Relaxed surfaces of TeSe3Be4 (P-43m)

Miller indices refer to the conventional cell with roughly a = 5.3 Å. A slab's termination, or an adsorbate's site, needn't be the most stable one. Unless it was free, the lattice is the bulk crystal's, which may come from another functional.

A (110) slab (12 Be, 9 Se and 3 Te atoms), relaxed in r2SCAN+rVV10 with the first 8 atoms held:
24
Lattice="5.2863 0 0 0 7.4759 0 0 0 23.681" pbc="T T F"
Se 0 0 10.868
Be 3.911 1.793 10.868
Te 0 3.738 10.868
Be 3.911 5.683 10.868
Be 1.375 0 12.661
Se 2.643 1.869 12.737
Se 2.643 5.607 12.737
Be 1.375 3.738 12.813
Te 0.084 0 6.846
Se 0.033 3.738 7.093
Be 4.275 1.934 7.615
Be 4.275 5.542 7.615
Be 1.373 3.738 8.886
Be 1.315 0 8.964
Se 2.622 1.851 9.021
Se 2.622 5.625 9.021
Te 5.276 0 14.636
Be 3.897 1.954 14.64
Se 5.266 3.738 14.6
Be 3.897 5.522 14.64
Be 1.628 3.738 16.021
Be 1.817 0 16.101
Se 2.716 1.929 16.534
Se 2.716 5.547 16.534

A (100) slab (12 Be, 9 Se and 3 Te atoms), relaxed in r2SCAN+rVV10:
24
Lattice="5.2863 0 0 0 5.2863 0 0 0 30.1188" pbc="T T F"
Se 2.643 0 7.002
Be 3.505 1.057 8.537
Be 1.782 4.229 8.537
Te 0 0 9.718
Se 2.643 2.643 9.831
Be 1.328 1.376 11.167
Be 3.958 3.91 11.167
Se 2.643 0 12.411
Se 0 2.643 12.441
Be 3.901 1.369 13.69
Be 1.385 3.917 13.69
Te 0 0 15.059
Se 2.643 2.643 15.059
Be 1.369 1.385 16.429
Be 3.917 3.901 16.429
Se 2.643 0 17.677
Se 0 2.643 17.707
Be 3.91 1.328 18.951
Be 1.376 3.958 18.951
Se 2.643 2.643 20.288
Te 0 0 20.401
Be 1.057 1.782 21.581
Be 4.229 3.505 21.581
Se 0 2.643 23.117

A (110) slab (20 Be, 15 Se and 5 Te atoms), relaxed in r2SCAN+rVV10 with the first 16 atoms held:
40
Lattice="5.2863 0 0 0 7.4759 0 0 0 31.1569" pbc="T T F"
Be 1.375 0 12.661
Se 2.643 1.869 12.737
Se 2.643 5.607 12.737
Be 1.375 3.738 12.813
Te 0 0 14.606
Be 3.911 1.945 14.606
Se 0 3.738 14.606
Be 3.911 5.531 14.606
Be 1.375 3.738 16.399
Se 2.643 1.869 16.475
Se 2.643 5.607 16.475
Be 1.375 0 16.551
Se 0 0 18.344
Be 3.911 1.793 18.344
Te 0 3.738 18.344
Be 3.911 5.683 18.344
Te 0.091 0 6.836
Se 0.049 3.738 7.095
Be 4.292 1.934 7.623
Be 4.292 5.542 7.623
Be 1.336 0 8.945
Be 1.388 3.738 8.887
Se 2.638 1.852 9.029
Se 2.638 5.624 9.029
Se 0.013 0 10.836
Be 3.918 1.787 10.894
Te 0.014 3.738 10.868
Be 3.918 5.689 10.894
Be 1.363 0 20.139
Se 2.65 1.861 20.208
Se 2.65 5.614 20.208
Be 1.392 3.738 20.265
Te 5.28 0 22.119
Be 3.905 1.956 22.109
Se 5.276 3.738 22.059
Be 3.905 5.52 22.109
Be 1.632 3.738 23.487
Be 1.829 0 23.574
Se 2.722 1.932 24.003
Se 2.722 5.544 24.003
